Relaxed structures: RhTa on amorphous SiO2

The learned potential PET-MAD made the oxide and the electrode by melting and quenching. DFT then relaxed the atoms toward forces of 0.1 eV/Å.

A periodic stack of oxide and electrode (O68Rh38Si34Ta38), relaxed in r2SCAN:
178
Lattice="10.5 0 0 0 10.5 0 0 0 24.8909" pbc="T T T"
O 8.88 2.74 0.479
Si 3.707 6.022 0.476
O 5.277 9.557 0.518
O 2.848 4.637 0.56
O 7.87 9.78 0.6
Si 6.481 4.84 0.655
Si 4.019 0.073 0.825
O 0.91 2.779 1.04
O 5.184 5.709 1.005
Si 0.081 6.976 1.257
O 2.724 9.716 1.27
O 0.584 5.446 1.448
Si 1.609 4.193 1.504
O 3.097 7.136 1.45
Si 9.954 2.241 1.579
O 9.011 6.957 1.597
O 9.774 0.621 1.877
O 4.326 1.144 2.006
O 7.46 4.834 1.954
Si 8.256 10.447 2.025
O 0.833 8.045 2.229
Si 2.407 8.404 2.154
O 7.396 1.292 2.302
Si 8.142 6.117 2.694
O 9.675 3.11 2.911
O 2.099 3.897 3.021
O 6.923 7.06 3.166
O 7.827 9.476 3.265
Si 4.691 1.685 3.495
O 5.816 2.916 3.482
O 3.013 8.677 3.635
Si 6.986 1.775 3.793
O 9.046 5.849 3.986
O 3.674 6.167 4.045
Si 6.98 8.344 4.135
O 5.789 0.717 4.303
O 3.364 1.981 4.335
Si 2.174 3.071 4.414
Si 9.758 2.747 4.481
Si 3.934 7.715 4.562
O 5.391 8.392 4.613
O 8.329 1.931 4.702
O 0.807 2.189 4.673
O 0.969 6.07 4.769
Si 2.504 5.831 5.171
Si 9.944 5.684 5.372
O 9.764 3.999 5.471
O 2.574 4.224 5.527
O 7.822 8.174 5.493
O 3.09 7.277 5.998
Rh 4.417 0.696 7.28
Ta 8.293 8.023 7.338
Rh 6.844 2.232 7.633
Rh 9.813 2.794 7.618
Rh 5.618 5.035 7.684
Rh 9.847 6.045 7.69
Rh 0.275 8.992 7.682
Ta 2.044 0.768 7.922
Rh 5.629 7.72 8.023
Rh 6.765 10.131 8.075
Ta 2.96 8.348 8.175
Ta 9.204 0.345 8.373
Rh 1.958 3.335 8.373
Ta 7.907 4.328 8.414
Ta 4.494 2.988 8.606
Rh 2.448 5.894 9.076
Ta 4.332 10.311 9.633
Ta 0.108 4.548 9.77
Rh 8.092 6.49 9.789
Ta 0.152 7.494 9.779
Ta 4.86 6.566 9.988
Ta 7.144 1.708 10.097
Rh 10.113 1.859 10.093
Ta 7.134 8.778 10.179
Ta 1.229 10.051 10.213
Rh 6.04 4.311 10.318
Ta 2.209 2.216 10.602
Rh 2.783 8.113 10.831
Rh 4.676 2.065 11.071
Rh 8.502 3.791 11.139
Rh 9.124 9.997 11.068
Ta 2.138 5.682 11.619
Rh 9.903 6.086 12.002
Rh 5.329 8.323 11.967
Rh 6.422 0.425 12.209
Ta 7.264 6.202 12.24
Rh 0.476 3.505 12.28
Ta 3.438 10.244 12.287
Rh 4.807 5.686 12.485
Rh 0.932 0.706 12.581
Ta 8.992 1.589 12.59
Rh 3.186 3.51 12.669
Ta 0.58 8.32 12.701
Ta 6.309 3.317 12.852
Ta 7.808 9.045 13.172
Rh 2.95 7.254 13.731
Ta 8.829 4.142 13.873
Ta 0.995 5.305 14.282
Ta 4.609 1.668 14.371
Rh 5.177 9.799 14.456
Ta 1.823 2.248 14.618
Ta 8.845 7.007 14.636
Ta 5.641 7.326 14.591
Ta 7.522 1.189 14.752
Ta 4.076 4.568 14.774
Ta 2.443 9.777 14.813
Ta 10.029 10.227 14.78
Rh 6.911 5.243 15.109
Rh 0.715 7.706 15.328
Rh 9.976 2.73 15.608
Rh 7.499 9.004 15.807
Rh 6.103 2.994 16.09
Ta 2.883 6.841 16.411
Rh 1.833 4.298 16.544
Ta 9.751 5.332 16.564
Rh 3.65 0.49 16.696
Rh 4.998 8.367 16.893
Ta 6.124 0.377 17.001
Rh 9.205 0.372 17.017
Ta 3.846 2.9 17.045
Rh 4.863 5.42 17.018
Ta 1.098 1.105 17.071
Ta 7.114 6.779 17.276
Ta 9.566 8.255 17.289
Rh 1.713 9.2 17.299
Rh 0.915 6.554 18.047
O 6.935 0.633 18.725
O 9.17 1.721 19.47
O 1.517 1.754 19.543
Si 7.264 8.218 19.455
O 6.747 6.587 19.631
O 4.269 2.378 19.849
Si 7.627 1.42 19.921
O 6.86 2.815 20.171
O 1.134 5.657 20.225
Si 0.025 1.83 20.309
O 6.082 9.082 20.355
Si 2.85 1.988 20.544
O 5.18 4.741 20.664
Si 5.413 3.154 20.777
O 8.327 8.547 20.764
O 10.451 3.306 21.014
Si 6.231 5.917 21.023
O 0.106 0.559 21.28
O 7.577 0.563 21.306
O 2.475 3.37 21.306
Si 1.179 4.323 21.267
O 3.045 7.108 21.367
Si 1.533 6.633 21.533
Si 7.187 9.489 21.505
O 3.105 0.796 21.585
O 7.51 5.274 21.777
O 5.535 6.99 22.02
O 0.63 7.859 22.005
O 5.286 2.687 22.339
O 1.331 5.333 22.539
Si 4.091 7.487 22.546
O 3.901 9.083 22.816
Si 0.097 0.306 22.869
O 7.761 2.737 23.008
O 8.879 7.053 23.037
Si 3.086 10.475 22.987
O 6.811 9.241 23.077
Si 8.297 5.575 23.156
Si 10.118 8.017 23.276
O 9.629 9.574 23.269
O 1.532 10.275 23.354
O 10.219 1.762 23.461
O 9.483 4.48 23.453
Si 6.284 2.486 23.612
Si 9.144 2.927 23.795
O 3.727 6.64 23.87
O 6.322 1.008 24.186
O 3.668 0.775 24.279
O 7.264 5.608 24.37
Si 6.589 9.97 24.513
O 0.339 7.549 24.644
O 5.983 3.439 24.887

A periodic stack of oxide and electrode (O68Rh38Si34Ta38), relaxed in r2SCAN:
178
Lattice="10.5 0 0 0 10.5 0 0 0 27.196" pbc="T T T"
O 1.793 7.59 0.136
O 6.555 7.618 0.188
O 4.994 5.413 0.348
Si 3.088 8.52 0.451
Si 4.795 3.884 0.856
O 8.912 3.999 0.926
Si 10.231 4.959 0.985
O 1.111 4.132 1.148
Si 5.507 6.769 1.093
O 6.272 3.355 1.187
O 2.774 9.88 1.248
O 4.192 7.7 1.302
O 7.394 9.863 1.347
O 1.912 1.787 1.848
Si 7.736 3.353 1.862
O 3.664 3.852 2.018
O 8.055 1.816 2.171
Si 2.113 3.364 2.155
O 10.024 5.999 2.202
Si 7.998 0.255 2.533
Si 2.498 0.408 2.454
O 6.256 6.375 2.468
O 9.524 10.349 2.801
O 7.626 4.198 3.228
O 3.816 0.857 3.297
O 1.507 10.171 3.477
O 1.665 3.711 3.659
Si 7.005 5.62 3.71
Si 9.893 6.563 3.716
O 10.37 8.092 3.743
O 7.073 10.417 3.818
Si 0.027 9.678 3.86
O 8.329 6.461 4.184
O 3.179 5.619 4.705
O 0.44 5.783 4.672
Si 1.761 4.859 4.802
O 5.896 5.32 4.835
Si 4 0.91 4.908
Si 6.818 0.461 5.318
O 5.505 1.427 5.272
O 4.827 7.556 5.35
O 10.258 10.159 5.367
O 3.804 9.919 5.456
O 2.867 1.843 5.587
Si 4.558 5.957 5.553
O 8.187 1.192 5.797
O 1.62 4.072 6.213
O 6.326 9.638 6.244
Si 4.655 8.84 6.317
Si 9.602 0.613 6.516
Si 1.813 2.526 6.574
O 0.313 1.835 6.685
O 4.352 5.474 7.043
O 2.273 2.394 8.149
Rh 1.077 9.286 8.283
Ta 6.498 9.413 8.368
Rh 3.975 8.403 8.519
Rh 8.906 10.28 8.511
Rh 8.304 2.509 8.65
Rh 5.643 1.2 8.95
Rh 4.645 5.387 9.027
Rh 9.449 7.474 8.953
Ta 0.392 1.931 9.109
Ta 9.13 4.847 9.497
Ta 1.542 7.042 9.473
Ta 3.214 3.307 9.774
Ta 6.249 3.615 9.813
Ta 2.953 10.254 9.835
Ta 6.771 6.748 9.855
Rh 0.99 4.443 10.401
Ta 10.446 9.93 10.43
Ta 7.524 1.009 10.646
Rh 7.996 8.948 10.722
Rh 5.363 9.622 10.707
Ta 3.957 7.517 10.952
Rh 9.481 2.63 11.147
Rh 4.286 1.616 11.29
Ta 10.036 6.897 11.356
Rh 7.859 5.072 11.672
Rh 1.62 8.696 11.718
Ta 1.436 1.52 11.823
Ta 4.891 5.088 12.02
Rh 2.204 6.108 12.225
Rh 6.442 7.398 12.232
Rh 2.777 3.607 12.514
Ta 6.365 2.858 12.578
Ta 0.079 4.276 12.909
Rh 3.609 9.778 13.03
Ta 9.023 9.125 13.071
Ta 6.388 10.419 13.099
Ta 9.021 1.505 13.515
Rh 8.976 6.542 13.658
Rh 0.716 10.351 13.747
Ta 4.293 7.625 13.775
Ta 3.729 1.569 13.956
Ta 1.064 7.523 14.029
Rh 8.214 3.942 14.255
Rh 6.338 5.732 14.259
Rh 1.194 2.484 14.584
Rh 4.65 3.815 14.73
Rh 7.019 8.207 14.729
Ta 2.56 5.107 14.81
Ta 6.442 1.865 15.168
Rh 10.465 4.902 15.443
Ta 5.082 9.9 15.626
Rh 9.816 8.347 15.706
Ta 8.134 10.306 15.725
Ta 2.222 10.202 15.867
Rh 2.912 7.698 16.143
Ta 8.314 6.12 16.197
Rh 10.464 0.795 16.358
Ta 8.861 2.775 16.434
Ta 5.287 6.811 16.413
Ta 3.941 2.055 16.754
Ta 6.259 4.056 16.979
Ta 1.287 3.466 17.14
Ta 0.953 6.531 17.149
Rh 3.45 4.874 17.165
Rh 6.723 8.747 17.468
Ta 6.409 0.942 17.831
Rh 4.094 10.007 17.872
Rh 0.763 8.991 18.037
Rh 2.02 1.123 18.148
Ta 8.991 7.94 18.246
Rh 8.755 0.085 18.347
Ta 9.534 4.862 18.392
Rh 6.767 6.048 18.381
Ta 10.197 2.037 18.943
Rh 5.064 2.92 18.85
Rh 7.809 3.04 18.916
O 9.167 6.528 19.752
Si 0.68 9.022 20.383
O 0.522 2.255 20.939
O 9.709 9.603 21.044
O 0.109 4.954 21.134
O 1.719 10.208 21.102
Si 9.95 6.458 21.191
O 0.608 7.574 21.294
Si 10.351 3.532 21.831
Si 1.315 1.045 21.889
O 8.806 3.164 21.892
O 8.022 0.635 22.238
O 6.248 2.825 22.263
O 8.799 6.434 22.325
Si 9.349 10.231 22.484
O 2.482 1.959 22.554
Si 7.72 2.158 22.565
O 6.276 7.291 22.718
O 3.419 7.272 22.816
O 0.121 0.67 22.934
O 2.954 4.643 23.17
O 0.57 3.536 23.273
Si 7.529 6.442 23.33
Si 2.156 3.267 23.51
Si 4.891 7.598 23.512
O 6.933 4.997 23.681
O 9.026 9.229 23.679
Si 6.362 3.514 23.782
Si 3.137 6.071 23.939
O 5.022 9.114 24.044
O 7.616 2.509 24.177
O 5.042 3.35 24.641
O 4.603 6.404 24.642
O 8.071 7.074 24.714
O 2.506 2.844 25.017
O 1.958 6.184 25.034
Si 9.057 8.324 25.011
O 4.202 0.867 25.155
O 0.082 7.91 25.294
Si 4.723 9.874 25.441
Si 4.006 2.425 25.474
Si 0.966 6.857 26.14
O 3.62 8.973 26.188
O 8.492 9.081 26.31
O 6.048 10 26.336
O 10.445 5.783 26.795
O 4.193 2.819 26.998
Si 7.122 9.12 27.16

A periodic stack of oxide and electrode (O68Rh38Si34Ta38), relaxed in r2SCAN:
178
Lattice="10.5 0 0 0 10.5 0 0 0 27.8198" pbc="T T T"
O 4.544 1.436 0.185
O 7.652 8.523 0.782
Si 8.959 7.57 1.015
O 2.369 0.203 1.097
Si 6.151 8.979 1.174
O 9.02 5.982 1.466
Si 5.103 1.373 1.699
O 5.947 10.486 1.839
O 5.716 7.751 2.117
O 5.667 2.852 2.215
O 9.659 8.137 2.349
O 0.182 10.383 2.318
O 1.088 5.899 2.363
O 3.294 4.369 2.503
Si 1.679 0.463 2.553
O 3.763 1.626 2.679
Si 10.02 5.47 2.666
O 9.991 3.849 2.769
Si 4.25 3.177 3.05
O 1.252 1.946 3.086
Si 2.496 5.661 3.138
O 3.525 6.915 3.148
Si 9.754 9.467 3.24
O 8.266 10.134 3.426
Si 5.047 7.346 3.497
O 2.333 10.014 3.726
Si 0.004 2.702 3.796
O 9.531 5.999 4.123
O 9.221 1.857 4.293
O 5.846 6.178 4.316
O 5.216 8.684 4.412
Si 8.134 0.711 4.649
O 4.387 3.457 4.617
O 2.12 5.471 4.695
O 10.375 9.245 4.725
O 6.65 1.361 4.874
O 4.037 0.728 5.114
O 0.666 3.292 5.148
Si 2.802 10.201 5.256
Si 9.31 6.147 5.717
Si 1.395 4.557 5.812
Si 5.401 1.082 5.877
Si 6.246 6.006 5.901
Si 5.119 8.754 6.028
O 8.467 10.376 5.995
O 7.8 5.541 6.079
Si 4.274 3.699 6.224
O 9.106 7.669 6.187
O 3.459 8.872 6.154
Si 9.66 9.234 6.256
O 1.73 0.064 6.38
O 0.134 5.438 6.434
O 5.244 4.939 6.577
O 5.873 7.454 6.616
O 5.752 10.145 6.628
O 2.711 4 6.664
O 5.002 2.347 6.824
Ta 2.065 9.425 8.029
Rh 9.893 9.83 8.573
Rh 6.619 0.294 8.892
Rh 0.297 2.349 9.132
Rh 4.423 8.484 9.06
Rh 8.488 6.184 9.179
Rh 3.389 0.651 9.534
Ta 0.023 7.666 9.61
Rh 7.603 3.699 9.781
Ta 7.639 8.705 9.975
Ta 8.56 1.328 10.126
Ta 2.651 5.826 10.291
Ta 2.484 2.984 10.402
Ta 10.165 4.395 10.449
Rh 4.967 4.706 10.427
Ta 1.049 0.252 10.45
Ta 5.47 2.183 10.589
Ta 2.601 8.506 10.81
Ta 5.457 7.258 11.019
Ta 5.326 10.089 11.019
Ta 8.327 6.462 11.603
Ta 9.582 9.191 11.735
Rh 0.612 6.605 11.897
Rh 10.395 2.089 11.996
Ta 7.412 3.546 12.228
Rh 7.899 0.642 12.449
Ta 3.083 0.973 12.363
Rh 1.792 4.251 12.531
Ta 4.304 3.659 12.742
Rh 5.967 5.752 12.899
Ta 3.311 6.513 12.991
Rh 9.614 4.535 13.099
Rh 4.155 9.083 13.155
Ta 6.753 8.568 13.266
Ta 1.369 8.757 13.332
Ta 5.782 1.164 13.594
Rh 10.215 0.201 13.975
Rh 9.139 7.889 14.067
Ta 1.347 2.422 14.267
Ta 0.804 6.149 14.532
Ta 8.681 2.385 14.568
Rh 6.108 3.632 14.712
Ta 7.851 5.751 14.703
Rh 2.351 0.006 14.958
Rh 3.854 2.138 15.119
Rh 5.231 7.015 15.103
Ta 3.379 4.848 15.442
Ta 8.089 10.116 15.367
Rh 5.195 9.935 15.462
Ta 2.986 7.973 15.604
Rh 0.128 4.026 15.725
Rh 0.523 8.599 15.867
Ta 6.179 1.748 16.514
Rh 7.261 8.063 16.512
Ta 0.216 0.644 16.573
Rh 9.62 6.485 16.584
Rh 8.201 4.021 16.657
Rh 5.79 4.981 16.948
Rh 1.941 2.749 17.156
Ta 3.3 0.473 17.388
Ta 1.596 5.986 17.402
Rh 8.543 1.485 17.54
Ta 4.493 6.945 17.863
Rh 2.394 8.556 18.045
Rh 5.331 9.37 18.081
Ta 3.954 3.739 18.162
Ta 10.246 3.65 18.253
Ta 7.853 6.328 18.321
Rh 9.922 8.643 18.328
Ta 7.826 9.808 18.606
Rh 1.125 0.567 18.725
Rh 5.337 1.541 18.852
Ta 7.16 3.435 18.869
Rh 2.917 5.667 19.447
Rh 5.729 5.362 19.643
Rh 8.886 4.864 20.027
Si 0.05 8.946 20.542
O 7.582 9.98 20.535
O 0.257 0.088 20.984
O 1.488 8.364 21.181
O 6.812 7.625 21.363
O 2.583 6.063 21.736
O 9.405 8.452 21.682
Si 7.842 8.892 21.692
O 5.149 5.591 21.922
O 4.161 8.068 21.941
Si 2.564 7.68 22.113
O 0.864 2.314 22.229
Si 5.52 7.197 22.226
Si 0.388 0.77 22.426
O 3.125 3.659 22.493
Si 3.679 5.161 22.558
Si 1.701 3.282 23.212
O 7.401 9.363 23.197
O 9.58 0.617 23.436
O 1.335 10.461 23.532
O 0.843 4.615 23.649
O 2.221 7.729 23.706
O 5.936 7.309 23.784
O 3.754 5.67 24.094
Si 6.731 8.568 24.439
O 2.051 2.525 24.592
Si 0.063 10.439 24.597
Si 2.894 6.819 24.879
Si 0.516 5.162 25.171
O 9.799 6.242 25.181
O 10.228 8.974 25.173
O 5.633 9.48 25.214
O 7.841 7.998 25.469
O 1.785 6.013 25.733
O 0.216 1.038 25.792
Si 9.403 7.714 25.794
Si 1.137 2.379 25.926
O 3.763 7.725 25.872
O 0.318 3.796 26.066
Si 4.469 9.119 26.291
O 3.324 10.269 26.445
O 2.145 2.114 27.15
O 9.687 7.664 27.389
Si 3.066 0.871 27.617
O 5.188 8.931 27.714
